CsKGe2H6 (Pm)

CsKGe2H6 was derived from KGeH3 (P21/m; itself a constructed crystal) by replacing 50% of the K by Rb in an ordered pattern, then replacing Rb by Cs.

HSE06: hybrid DFT (our DFT code), gave the structure
r2SCAN: meta-GGA DFT (our DFT code), relaxed for itself
PET-OMat-S: machine-learned potential, relaxed for itself

Computing times, on virtual CPUs of a shared AMD EPYC server
Method | k-points | One run
HSE06 (our DFT code) | 6×5×4 | 82 s on 2 CPUs
r2SCAN (our DFT code) | 6×5×4 | 61 s on 1 CPU
r2SCAN+rVV10 (our DFT code) | 6×5×4 | 30 s on 1 CPU
Hartree-Fock (VASP) | 3×3×2 | not given
PET-OMat-S | n/a | under 1 s on 1 CPU
One run is the wall time to compute the 10-atom cell from scratch, at fixed geometry with those k-points, plus any analysis of its bands, orbitals and charges, which differs between methods.

Property | HSE06 | r2SCAN | PET-OMat-S
Band gap (eV) | 3.20 | 2.68 | n/a
Formation energy (eV/atom) | −0.143 | −0.185 | −0.156
Volume per atom (Å³) | 20.08 | 19.58 | 20.32
Bulk modulus (GPa) | 10 | 11 | 10
Harmonic-mean electron mass (m_e) | n/a | 0.654 | n/a
Harmonic-mean hole mass (m_e) | n/a | 1.11 | n/a

In HSE06 the gap is nearly direct. Hartree-Fock typically makes a semiconductor's gap 5.9 eV too wide. Hartree-Fock in the program VASP disagrees on the band gap, giving 8.65 eV. Local-orbital LDA in the program SIESTA disagrees on the volume per atom, giving 16.78 Å³. Hartree-Fock in our DFT code has no result, as it relaxes the parent to another structure.

At 0 K, PBEsol in our DFT code finds no imaginary vibration at the zone centre.

The crystal is monoclinic, Pm (No. 6), with a = 5.050 Å, b = 5.764 Å, c = 7.335 Å, β = 109.8°. Its sites are H 1b (0.103, 1/2, 0.816), 1a (0.848, 0, 0.143), 2c (0.372, 0.297, 0.670), 2c (0.655, 0.199, 0.343); Cs 1b (0.115, 1/2, 0.255); K 1a (0.898, 0, 0.748); Ge 1b (0.428, 1/2, 0.830), 1a (0.554, 0, 0.181). Ge has 3 H at 1.60 to 1.61 Å.